Relaxed structures from a DFT study of interstitial H near the interface of nitrided SiO2 on the polar faces of 4H-SiC

They can include metastable forms and reference structures, such as a clean host or a free molecule. Learned potentials proposed many of the starting structures, and made any amorphous part.

A periodic cell (C83H4N13O62Si122, net moment 1 μB), relaxed in r2SCAN:
284
Lattice="11.0972 0 0 -0.4268 11.089 0 -0.4669 -0.38 26.8402" pbc="T T T"
C 7.987 0.697 0.547
C 2.028 2.053 0.715
C 3.287 7.281 0.695
C 0.209 7.94 0.688
C 10.131 2.933 0.8
C 6.342 6.507 0.756
N 5.007 1.37 0.927
C 1.217 5.051 0.867
N 8.376 8.778 0.89
N 5.407 9.558 0.869
N 2.451 10.242 0.944
N 10.545 10.963 0.901
N 7.097 3.6 0.977
N 4.196 4.277 0.976
N 9.252 5.815 1.009
Si 9.731 1.128 1.311
Si 5.029 7.844 1.281
Si 1.995 8.543 1.334
Si 10.048 9.281 1.299
Si 7.106 10 1.256
Si 1.578 0.317 1.362
Si 6.682 1.895 1.356
Si 3.759 2.581 1.365
Si 0.766 3.325 1.43
Si 8.779 4.128 1.436
Si 5.844 4.769 1.44
Si 2.946 5.507 1.429
Si 8.051 7.067 1.406
Si 4.141 10.75 1.363
Si -0.157 6.241 1.468
C 9.686 1.126 3.216
C 6.712 1.849 3.247
C 4.996 7.763 3.2
C 1.994 8.488 3.232
C 10.128 9.23 3.214
C 7.132 10.02 3.186
C 1.58 0.371 3.252
C 3.714 2.583 3.262
C 0.748 3.325 3.297
C 8.834 4.079 3.304
C 5.858 4.819 3.307
C 2.884 5.554 3.298
C -0.117 6.277 3.32
C 7.983 7.046 3.281
C 4.144 10.725 3.251
Si 8.84 10.479 3.848
Si 6.279 0.132 3.878
Si 3.289 0.861 3.893
Si 0.302 1.596 3.889
Si 8.409 2.344 3.894
Si 5.427 3.08 3.903
Si 2.455 3.82 3.919
Si 10.55 4.551 3.929
Si 7.56 5.318 3.927
Si 4.584 6.053 3.91
Si 1.593 6.776 3.911
Si 9.694 7.527 3.909
Si 6.702 8.287 3.859
Si 3.713 8.997 3.863
Si 0.725 9.731 3.875
C 6.28 0.129 5.779
C 3.293 0.864 5.788
C 0.303 1.599 5.783
C 8.415 2.342 5.788
C 5.431 3.083 5.793
C 2.448 3.823 5.804
C 10.553 4.557 5.81
C 7.562 5.311 5.809
C 4.58 6.05 5.8
C 1.591 6.779 5.802
C 9.695 7.523 5.798
C 6.7 8.27 5.767
C 3.716 8.994 5.77
C 0.731 9.729 5.774
C 8.841 10.472 5.756
Si 1.586 0.364 6.403
Si 9.693 1.104 6.4
Si 6.708 1.851 6.416
Si 3.727 2.589 6.419
Si 0.738 3.324 6.419
Si 8.839 4.071 6.417
Si 5.855 4.812 6.425
Si 2.874 5.55 6.426
Si -0.121 6.289 6.422
Si 7.984 7.038 6.418
Si 4.999 7.773 6.413
Si 2.012 8.503 6.415
Si 10.121 9.247 6.407
Si 7.132 9.987 6.4
Si 4.146 10.72 6.407
C 1.591 0.363 8.287
C 9.693 1.101 8.284
C 6.707 1.856 8.306
C 3.729 2.593 8.302
C 0.739 3.324 8.303
C 8.838 4.075 8.295
C 5.854 4.81 8.315
C 2.873 5.546 8.312
C -0.122 6.289 8.306
C 7.987 7.033 8.311
C 4.998 7.766 8.303
C 2.011 8.502 8.309
C 10.124 9.248 8.298
C 7.131 9.982 8.292
C 4.146 10.72 8.303
Si -0.112 -0.119 8.927
Si 7.983 0.617 8.923
Si 4.998 1.36 8.941
Si 2.029 2.079 8.917
Si 10.11 2.832 8.9
Si 7.141 3.584 8.945
Si 1.162 5.062 8.933
Si 9.272 5.794 8.942
Si 6.277 6.537 8.943
Si 3.292 7.271 8.946
Si 0.3 8.012 8.944
Si 8.416 8.761 8.933
Si 5.423 9.485 8.937
Si 2.439 10.224 8.94
Si 4.151 4.316 8.954
C -0.105 -0.113 10.823
C 7.974 0.618 10.81
C 4.993 1.364 10.839
C 2.038 2.067 10.795
C 10.105 2.826 10.767
C 7.155 3.591 10.846
C 1.161 5.056 10.822
C 9.277 5.794 10.844
C 6.28 6.537 10.839
C 3.286 7.266 10.844
C 0.29 8.01 10.847
C 8.417 8.769 10.827
C 5.415 9.475 10.836
C 2.438 10.213 10.841
C 4.158 4.321 10.859
Si 0.729 3.292 11.322
Si 9.689 1.111 11.411
Si 6.705 1.865 11.444
Si 7.994 7.041 11.441
Si 7.116 9.986 11.444
Si 1.605 0.36 11.48
Si 3.711 2.601 11.481
Si 8.882 4.063 11.474
Si 5.876 4.816 11.485
Si 2.863 5.545 11.482
Si -0.117 6.281 11.493
Si 4.989 7.745 11.486
Si 1.996 8.486 11.474
Si 10.123 9.269 11.464
Si 4.145 10.719 11.454
C 0.725 3.232 13.116
C 9.676 1.109 13.274
C 6.699 1.882 13.313
C 8.002 7.055 13.305
C 7.095 9.99 13.331
C 4.14 10.716 13.343
C 1.618 0.348 13.42
C 3.702 2.624 13.398
C 8.931 4.061 13.417
C 5.917 4.83 13.4
C 2.857 5.537 13.381
C -0.118 6.289 13.42
C 4.973 7.723 13.41
C 1.984 8.475 13.357
C 10.114 9.305 13.37
Si 6.256 0.156 13.943
Si 0.288 1.588 13.894
Si 8.425 2.345 13.927
Si 2.29 3.825 13.94
Si 7.666 5.336 13.949
Si 3.691 8.986 13.924
Si 8.78 10.519 13.928
Si 3.33 0.884 13.996
Si 5.443 3.125 14.001
Si -0.335 4.482 13.986
Si 4.565 5.97 14.045
Si 9.679 7.592 13.955
Si 6.696 8.256 13.97
Si 0.732 9.716 14.043
Si 1.585 6.742 14.077
C 1.037 4.129 15.349
H 0.235 1.66 15.373
H 6.704 8.256 15.451
O 3.496 8.961 15.547
O 3.627 0.965 15.626
O 8.41 2.165 15.565
O 7.92 5.501 15.566
O 8.539 10.714 15.564
N 6.295 0.404 15.688
O 4.538 5.671 15.685
N 9.503 7.817 15.666
N 5.386 3.1 15.763
N 0.747 9.462 15.8
N 1.627 6.843 15.854
Si 7.922 0.734 16.191
Si 5.049 1.458 16.294
Si 2.14 8.474 16.296
H 0.972 3.778 16.376
Si 8.938 6.396 16.457
Si 5.008 4.498 16.733
Si -0.609 8.818 16.688
O 10.284 5.514 16.777
Si 0.597 6.281 17.165
O 6.111 5.192 17.713
O 8.143 6.891 17.746
O 0.052 7.731 17.711
O 7.91 0.847 17.77
O 3.915 3.931 17.832
O 2.613 8.455 17.821
O 9.784 9.738 17.817
O 4.883 1.506 17.91
Si 6.831 6.384 18.531
O 1.153 5.682 18.594
O 5.867 7.672 18.727
Si 3.983 2.588 18.751
O 0.228 0.712 18.872
O 2.49 2.014 18.962
Si 9.994 10.493 19.227
Si 7.601 0.374 19.276
O 5.992 10.348 19.328
O 2.018 10.447 19.335
Si 2.438 8.885 19.355
Si 1.691 0.772 19.574
Si 5.486 8.856 19.767
O 8.541 10.806 19.791
O 7.43 5.827 19.918
Si 0.671 6.393 20.012
O 3.898 8.832 20.036
O 7.408 1.731 20.129
O 10.129 6.226 20.101
O 1.406 7.859 20.082
O 4.614 2.789 20.217
O -0.387 9.831 20.564
Si 8.795 5.527 20.736
O 8.914 3.898 20.845
O 1.426 0.876 21.185
O 6.194 8.462 21.158
Si 7.911 2.712 21.329
O 1.183 5.671 21.378
Si 5.122 2.608 21.738
Si 0.205 10.686 21.834
O 6.538 3.386 21.89
O 5.441 1.068 22.158
O 8.563 6.134 22.208
O 7.59 10.426 22.165
O 8.642 1.842 22.49
Si 6.598 9.209 22.516
O 3.981 3.112 22.75
O 10.521 0.059 22.777
O 1.255 9.908 22.797
Si 8.963 0.335 23
Si 1.29 5.785 22.983
O 5.313 9.813 23.281
O 2.346 6.919 23.44
Si 5.277 0.243 23.543
O 1.828 4.371 23.525
Si 7.725 6.603 23.486
O 7.336 8.157 23.45
O 6.392 5.7 23.662
O -0.1 6.125 23.726
O 3.713 0.229 23.868
Si 3.177 3.661 24.029
Si 2.033 10.356 24.155
O 8.613 0.018 24.568
O 4.588 7.314 24.696
O 6.131 0.882 24.785
O 4.191 4.679 24.773
Si 5.293 5.856 24.827
O 8.634 6.522 24.801
Si 2.99 7.52 24.787
O 2.572 9.056 24.925
O 1.504 0.127 25.126
O 2.638 2.537 25.062
Si 10.126 6.046 25.089
O -0.058 2.151 25.209
O 8.266 2.371 25.352
Si 7.595 0.87 25.515
O 9.988 4.465 25.461
Si 1.421 1.649 25.679
Si 9.734 2.908 25.822
O 2.523 6.699 26.118
O -0.292 7.14 26.117
O 6.127 5.851 26.206
H 0.794 4.677 26.617

A periodic cell (C83H4N13O62Si122, charge +1), relaxed in r2SCAN:
284
Lattice="11.0972 0 0 -0.4268 11.089 0 -0.4669 -0.38 26.8402" pbc="T T T"
C 7.987 0.702 0.544
C 2.028 2.059 0.716
C 3.288 7.289 0.696
C 0.209 7.949 0.69
C 10.131 2.94 0.798
C 6.343 6.514 0.756
N 5.007 1.377 0.927
C 1.217 5.058 0.867
N 8.377 8.786 0.89
N 5.408 9.566 0.869
N 2.451 10.249 0.944
N 10.545 10.97 0.901
N 7.097 3.607 0.976
N 4.196 4.284 0.976
N 9.252 5.823 1.011
Si 9.73 1.135 1.306
Si 6.683 1.902 1.349
Si 5.03 7.852 1.277
Si 1.995 8.551 1.332
Si 10.048 9.289 1.296
Si 7.106 10.008 1.251
Si 1.578 0.325 1.358
Si 3.759 2.588 1.36
Si 0.765 3.331 1.425
Si 8.779 4.135 1.431
Si 5.844 4.777 1.436
Si 2.946 5.515 1.425
Si 8.052 7.075 1.403
Si 4.141 10.758 1.359
Si -0.156 6.249 1.467
C 9.686 1.133 3.216
C 6.712 1.855 3.245
C 4.996 7.771 3.198
C 1.993 8.496 3.233
C 10.127 9.239 3.215
C 7.132 10.028 3.187
C 4.144 10.732 3.25
C 1.579 0.378 3.253
C 3.714 2.59 3.261
C 0.747 3.333 3.296
C 8.835 4.086 3.302
C 5.859 4.827 3.306
C 2.884 5.563 3.297
C -0.117 6.286 3.321
C 7.983 7.055 3.282
Si 8.84 10.487 3.845
Si 6.279 0.138 3.873
Si 3.288 0.868 3.888
Si 0.302 1.604 3.884
Si 8.41 2.352 3.887
Si 5.427 3.087 3.896
Si 2.455 3.828 3.911
Si 10.55 4.559 3.923
Si 7.561 5.326 3.92
Si 4.585 6.061 3.901
Si 1.593 6.785 3.906
Si 9.694 7.537 3.905
Si 6.702 8.296 3.854
Si 3.712 9.004 3.858
Si 0.724 9.739 3.872
C 6.278 0.134 5.779
C 3.291 0.871 5.788
C 0.303 1.607 5.784
C 8.416 2.349 5.787
C 5.432 3.09 5.79
C 2.448 3.833 5.802
C 10.553 4.567 5.809
C 7.564 5.32 5.807
C 4.58 6.06 5.795
C 1.589 6.79 5.802
C 9.694 7.534 5.798
C 6.699 8.279 5.768
C 3.712 9 5.771
C 0.729 9.738 5.777
C 8.84 10.481 5.761
Si 1.584 0.372 6.398
Si 9.694 1.112 6.397
Si 6.709 1.856 6.402
Si 3.726 2.596 6.406
Si 0.738 3.334 6.409
Si 8.84 4.078 6.41
Si 5.856 4.822 6.409
Si 2.875 5.562 6.412
Si -0.123 6.301 6.412
Si 7.983 7.047 6.412
Si 4.998 7.782 6.405
Si 2.009 8.513 6.415
Si 10.121 9.257 6.408
Si 7.131 9.996 6.396
Si 4.142 10.724 6.4
C 1.587 0.37 8.29
C 9.697 1.111 8.29
C 6.709 1.859 8.295
C 3.729 2.599 8.299
C 0.741 3.337 8.302
C 8.839 4.081 8.296
C 5.854 4.821 8.302
C 2.874 5.562 8.305
C -0.127 6.302 8.301
C 7.986 7.043 8.311
C 4.998 7.777 8.303
C 2.005 8.513 8.322
C 10.123 9.257 8.309
C 7.13 9.992 8.296
C 4.139 10.721 8.304
Si -0.113 -0.11 8.934
Si 7.988 0.626 8.92
Si 5.003 1.357 8.912
Si 2.025 2.084 8.902
Si 10.116 2.841 8.895
Si 7.133 3.588 8.921
Si 4.153 4.328 8.925
Si 1.16 5.082 8.907
Si 9.27 5.805 8.933
Si 6.278 6.547 8.933
Si 3.293 7.288 8.936
Si 8.415 8.771 8.934
Si 5.424 9.494 8.934
Si 0.293 8.017 8.953
Si 2.429 10.236 8.95
C -0.108 -0.103 10.844
C 7.987 0.63 10.816
C 5.005 1.347 10.81
C 2.037 2.078 10.792
C 10.122 2.842 10.778
C 7.137 3.589 10.815
C 4.159 4.331 10.84
C 1.166 5.09 10.799
C 9.272 5.8 10.84
C 6.28 6.547 10.835
C 3.289 7.293 10.849
C 8.416 8.78 10.834
C 5.415 9.486 10.84
C 0.279 8.006 10.875
C 2.417 10.231 10.874
Si 0.752 3.337 11.285
Si 9.701 1.127 11.427
Si 6.705 1.865 11.422
Si 3.742 2.581 11.39
Si 8.853 4.066 11.43
Si 2.869 5.576 11.422
Si 7.993 7.052 11.438
Si 7.12 9.999 11.448
Si 1.579 0.388 11.518
Si 5.881 4.825 11.465
Si -0.131 6.269 11.515
Si 4.999 7.76 11.486
Si 1.98 8.497 11.492
Si 10.117 9.275 11.482
Si 4.137 10.717 11.457
C 0.809 3.34 13.106
C 9.694 1.15 13.304
C 6.679 1.868 13.289
C 3.767 2.59 13.325
C 8.866 4.036 13.325
C 8.001 7.063 13.306
C 7.101 10.009 13.337
C 5.921 4.838 13.384
C 2.88 5.563 13.395
C 4.981 7.738 13.412
C 1.964 8.472 13.38
C 10.111 9.31 13.395
C 4.12 10.711 13.35
C 1.568 0.417 13.531
Si 2.469 3.814 13.538
C -0.147 6.225 13.492
Si 6.241 0.153 13.944
Si 8.381 2.339 13.905
Si 7.67 5.338 13.923
Si 3.68 8.98 13.937
Si 8.789 10.543 13.944
Si 3.319 0.879 14.008
Si 0.255 1.768 13.976
Si 5.478 3.132 13.987
Si 10.605 4.357 13.988
Si 9.671 7.589 13.98
Si 6.705 8.272 13.977
Si 4.606 5.993 14.053
Si 1.551 6.732 14.104
Si 0.716 9.73 14.09
C -0.057 3.042 15.41
O 8.318 2.178 15.54
O 7.985 5.448 15.535
H 6.712 8.263 15.457
O 3.621 1.015 15.621
O 3.492 8.941 15.56
O 8.541 10.744 15.577
N 6.272 0.397 15.686
N 5.382 3.112 15.738
O 4.56 5.688 15.682
N 9.501 7.794 15.688
H 0.941 3.331 15.78
N 0.747 9.421 15.831
N 1.643 6.783 15.876
Si 7.893 0.741 16.196
Si 5.052 1.476 16.295
H 10.397 2.867 16.264
Si 2.146 8.433 16.316
Si 8.986 6.34 16.452
Si 5.019 4.506 16.732
O 10.361 5.472 16.73
Si -0.62 8.793 16.718
Si 0.617 6.273 17.214
O 6.126 5.184 17.708
O 0.042 7.707 17.739
O 7.897 0.873 17.77
O 3.91 3.935 17.809
O 8.206 6.794 17.758
O 2.61 8.402 17.837
O 9.763 9.716 17.831
O 4.903 1.531 17.906
Si 6.863 6.363 18.539
O 1.168 5.668 18.628
O 5.934 7.681 18.698
O 0.264 0.679 18.838
Si 3.988 2.601 18.754
O 2.508 1.995 18.946
Si 10.002 10.491 19.23
Si 7.606 0.393 19.283
O 2.054 10.425 19.334
O 6.011 10.351 19.321
Si 2.462 8.861 19.371
Si 1.716 0.749 19.564
O 8.986 -0.241 19.786
Si 5.525 8.848 19.754
O 7.432 5.819 19.939
O 3.936 8.798 20.016
O 7.402 1.747 20.133
O 10.139 6.222 20.117
Si 0.68 6.383 20.05
O 1.422 7.848 20.105
O 4.615 2.822 20.214
O -0.382 9.826 20.563
Si 8.802 5.527 20.759
O 8.92 3.899 20.86
O 6.232 8.456 21.143
O 1.438 0.864 21.168
Si 7.907 2.72 21.342
O 1.191 5.655 21.404
Si 5.117 2.629 21.741
Si 0.212 10.686 21.833
O 6.536 3.401 21.895
O 5.431 1.087 22.149
O 8.571 6.145 22.223
O 7.602 10.429 22.157
O 8.634 1.845 22.498
Si 6.609 9.213 22.507
O 3.971 3.134 22.746
O 10.527 0.076 22.766
O 1.256 9.908 22.799
Si 8.968 0.339 23
Si 1.293 5.786 23.01
O 5.309 9.819 23.244
O 2.352 6.924 23.446
Si 5.276 0.247 23.528
Si 7.727 6.615 23.497
O 7.334 8.168 23.457
O 1.823 4.377 23.567
O 6.395 5.708 23.666
O -0.102 6.139 23.735
O 3.714 0.231 23.862
Si 3.181 3.666 24.043
Si 2.035 10.36 24.156
O 8.622 0.017 24.566
O 4.593 7.32 24.707
O 6.137 0.875 24.772
O 4.2 4.681 24.785
Si 5.298 5.862 24.831
O 8.632 6.537 24.814
Si 2.995 7.528 24.792
O 2.576 9.063 24.931
O 1.504 0.131 25.126
O 2.653 2.532 25.071
Si 10.123 6.055 25.096
O -0.053 2.161 25.208
O 8.268 2.372 25.349
Si 7.598 0.87 25.506
O 9.983 4.472 25.463
Si 1.424 1.653 25.677
Si 9.735 2.914 25.817
O 2.522 6.706 26.121
O -0.289 7.147 26.123
O 6.136 5.856 26.209
H 0.793 4.684 26.616

A periodic cell (C83H4N13O62Si122, charge -2, net moment 1 μB), relaxed in r2SCAN:
284
Lattice="11.0972 0 0 -0.4268 11.089 0 -0.4669 -0.38 26.8402" pbc="T T T"
C 7.981 0.696 0.545
C 2.014 2.057 0.72
C 3.278 7.287 0.705
C 0.198 7.943 0.697
C 10.118 2.941 0.803
C 6.333 6.513 0.765
N 4.992 1.383 0.92
C 1.208 5.052 0.869
N 8.363 8.787 0.896
N 5.394 9.559 0.863
N 2.441 10.248 0.945
N 10.536 10.966 0.904
N 7.082 3.603 0.975
N 4.183 4.285 0.978
N 9.242 5.821 1.007
Si 9.717 1.138 1.313
Si 5.018 7.851 1.286
Si 1.986 8.548 1.343
Si 10.036 9.286 1.308
Si 7.086 10.016 1.266
Si 1.565 0.32 1.374
Si 6.675 1.888 1.365
Si 3.747 2.587 1.369
Si 0.75 3.33 1.435
Si 8.767 4.128 1.445
Si 5.834 4.776 1.446
Si 2.934 5.516 1.437
Si 8.042 7.076 1.413
Si 4.141 10.76 1.374
Si -0.167 6.241 1.478
C 9.675 1.131 3.221
C 4.986 7.772 3.204
C 1.984 8.495 3.237
C 10.119 9.235 3.218
C 7.123 10.028 3.192
C 1.569 0.38 3.257
C 6.701 1.858 3.253
C 3.703 2.59 3.264
C 0.738 3.331 3.302
C 8.824 4.085 3.309
C 5.846 4.827 3.309
C 2.871 5.561 3.303
C -0.13 6.286 3.327
C 7.97 7.051 3.284
C 4.134 10.734 3.256
Si 6.269 0.14 3.868
Si 3.279 0.867 3.896
Si 0.292 1.6 3.893
Si 8.398 2.353 3.89
Si 5.419 3.088 3.907
Si 2.447 3.826 3.923
Si 10.538 4.56 3.927
Si 7.551 5.322 3.926
Si 4.574 6.06 3.909
Si 1.581 6.785 3.908
Si 9.681 7.536 3.911
Si 6.698 8.297 3.863
Si 3.702 9.008 3.863
Si 0.716 9.741 3.878
Si 8.833 10.483 3.853
C 6.274 0.134 5.777
C 3.287 0.872 5.794
C 0.298 1.608 5.79
C 8.411 2.347 5.789
C 5.423 3.088 5.798
C 2.442 3.831 5.808
C 10.547 4.564 5.811
C 7.556 5.318 5.811
C 4.573 6.06 5.798
C 1.585 6.787 5.802
C 9.688 7.532 5.8
C 6.694 8.28 5.77
C 3.71 9.001 5.771
C 0.726 9.739 5.78
C 8.836 10.483 5.762
Si 1.58 0.375 6.413
Si 9.689 1.114 6.407
Si 6.703 1.854 6.413
Si 3.717 2.596 6.428
Si 0.732 3.333 6.426
Si 8.833 4.076 6.418
Si 5.845 4.821 6.422
Si 2.868 5.559 6.428
Si -0.127 6.298 6.421
Si 7.975 7.047 6.416
Si 4.992 7.782 6.415
Si 2.006 8.512 6.417
Si 10.115 9.258 6.411
Si 7.127 9.997 6.403
Si 4.141 10.727 6.409
C 1.583 0.376 8.302
C 9.689 1.115 8.294
C 6.699 1.857 8.3
C 3.716 2.599 8.313
C 0.732 3.338 8.309
C 8.829 4.081 8.297
C 5.838 4.819 8.307
C 2.865 5.558 8.312
C -0.13 6.302 8.303
C 7.975 7.045 8.307
C 4.989 7.776 8.305
C 2.004 8.512 8.309
C 10.115 9.263 8.301
C 7.125 9.995 8.298
C 4.138 10.725 8.304
Si -0.12 -0.105 8.943
Si 7.983 0.63 8.936
Si 4.99 1.363 8.943
Si 2.012 2.097 8.945
Si 10.11 2.845 8.917
Si 7.118 3.588 8.927
Si 1.156 5.076 8.939
Si 9.261 5.808 8.931
Si 6.266 6.544 8.94
Si 0.292 8.028 8.941
Si 8.409 8.772 8.935
Si 5.418 9.493 8.942
Si 4.136 4.324 8.963
Si 3.284 7.279 8.956
Si 2.431 10.233 8.95
C -0.112 -0.097 10.84
C 7.987 0.634 10.829
C 4.985 1.361 10.832
C 2.008 2.094 10.831
C 10.107 2.851 10.786
C 7.114 3.591 10.807
C 1.152 5.087 10.818
C 9.259 5.811 10.823
C 6.267 6.541 10.835
C 3.277 7.269 10.85
C 0.281 8.034 10.835
C 8.411 8.78 10.828
C 5.417 9.48 10.839
C 4.136 4.322 10.863
C 2.43 10.223 10.85
Si 6.691 1.869 11.437
Si 0.723 3.354 11.396
Si 8.83 4.072 11.415
Si 7.979 7.05 11.432
Si 1.597 0.376 11.509
Si 9.709 1.142 11.455
Si 3.697 2.596 11.498
Si 5.848 4.816 11.475
Si 2.845 5.539 11.53
Si -0.13 6.303 11.469
Si 4.978 7.749 11.487
Si 1.988 8.491 11.478
Si 10.116 9.284 11.469
Si 7.118 10 11.452
Si 4.142 10.72 11.459
C 0.7 3.352 13.197
C 9.724 1.154 13.339
C 6.691 1.877 13.307
C 8.809 4.069 13.288
C 7.982 7.062 13.3
C 7.113 10.003 13.339
C 4.152 10.688 13.347
C 1.62 0.354 13.435
C 3.709 2.573 13.375
C 5.875 4.826 13.39
C 2.836 5.506 13.418
C -0.151 6.328 13.375
C 4.973 7.719 13.409
C 1.969 8.465 13.366
C 10.105 9.318 13.382
Si 10.543 4.539 13.849
Si 6.263 0.152 13.94
Si 8.415 2.362 13.906
Si 7.614 5.336 13.909
Si 9.664 7.601 13.937
Si 3.686 8.967 13.918
Si 8.802 10.554 13.939
Si 3.344 0.862 13.991
Si 0.392 1.693 14.014
Si 5.416 3.111 13.982
Si 4.527 5.963 14.044
Si 6.689 8.266 13.965
Si 0.726 9.723 14.047
Si 1.571 6.701 14.056
Si 2.298 3.644 14.191
H 6.708 8.26 15.448
O 7.952 5.437 15.526
O 3.493 8.911 15.547
O 3.695 0.89 15.62
O 8.405 2.204 15.554
C 1.141 2.35 15.564
O 8.565 10.73 15.584
N 6.332 0.404 15.691
O 4.586 5.704 15.7
N 9.526 7.745 15.664
N 5.386 3.092 15.754
N 0.742 9.416 15.81
N 1.615 6.778 15.857
H 0.515 3.099 16.055
Si 7.949 0.764 16.179
Si 5.078 1.448 16.283
H 1.59 1.701 16.309
Si 2.132 8.416 16.274
Si 8.999 6.288 16.419
Si 5.001 4.489 16.712
Si -0.61 8.758 16.688
O 10.353 5.418 16.785
Si 0.617 6.243 17.183
O 6.118 5.152 17.716
O 8.219 6.762 17.732
O 0.041 7.679 17.732
O 7.943 0.882 17.765
O 3.921 3.929 17.837
O 2.593 8.413 17.81
O 9.768 9.674 17.824
O 4.913 1.506 17.907
Si 6.875 6.336 18.5
O 1.181 5.659 18.62
Si 4.004 2.582 18.74
O 5.96 7.668 18.678
O 0.281 0.643 18.829
O 2.521 1.98 18.968
Si 10.012 10.457 19.208
Si 7.631 0.383 19.257
Si 2.472 8.848 19.341
O 6.036 10.338 19.301
O 2.076 10.416 19.369
Si 1.724 0.734 19.564
Si 5.542 8.835 19.72
O 9.004 -0.255 19.784
O 7.437 5.812 19.921
Si 0.686 6.38 20.023
O 3.953 8.777 19.978
O 7.413 1.724 20.133
O 10.142 6.218 20.117
O 1.44 7.84 20.098
O 4.624 2.794 20.214
O -0.38 9.801 20.557
Si 8.802 5.519 20.74
O 8.923 3.889 20.853
O 6.231 8.451 21.126
O 1.416 0.858 21.166
Si 7.916 2.704 21.332
O 1.184 5.659 21.394
Si 5.123 2.609 21.735
Si 0.205 10.668 21.824
O 6.544 3.38 21.894
O 5.44 1.068 22.15
O 8.56 6.125 22.21
O 7.593 10.424 22.154
O 8.649 1.833 22.49
Si 6.602 9.202 22.492
O 3.98 3.113 22.747
O 10.518 0.041 22.764
O 1.258 9.905 22.793
Si 8.963 0.326 23.003
Si 1.281 5.782 22.999
O 5.304 9.803 23.236
O 2.327 6.927 23.446
O 7.331 8.153 23.435
Si 5.281 0.233 23.532
O 1.83 4.371 23.534
Si 7.721 6.598 23.488
O 6.387 5.697 23.663
O -0.113 6.116 23.734
O 3.717 0.226 23.854
Si 3.177 3.655 24.035
Si 2.032 10.361 24.154
O 8.615 0.003 24.564
O 4.578 7.311 24.665
O 6.144 0.857 24.768
O 4.193 4.675 24.77
Si 5.288 5.859 24.831
O 8.628 6.528 24.8
Si 2.983 7.523 24.793
O 2.577 9.063 24.919
O 1.5 0.135 25.112
O 2.633 2.528 25.056
Si 10.116 6.042 25.105
O -0.065 2.152 25.204
O 8.267 2.358 25.34
O 9.969 4.458 25.45
Si 7.602 0.855 25.529
Si 1.411 1.651 25.693
Si 9.727 2.903 25.834
O 2.52 6.706 26.118
O -0.3 7.141 26.118
O 6.115 5.87 26.206
H 0.787 4.679 26.619
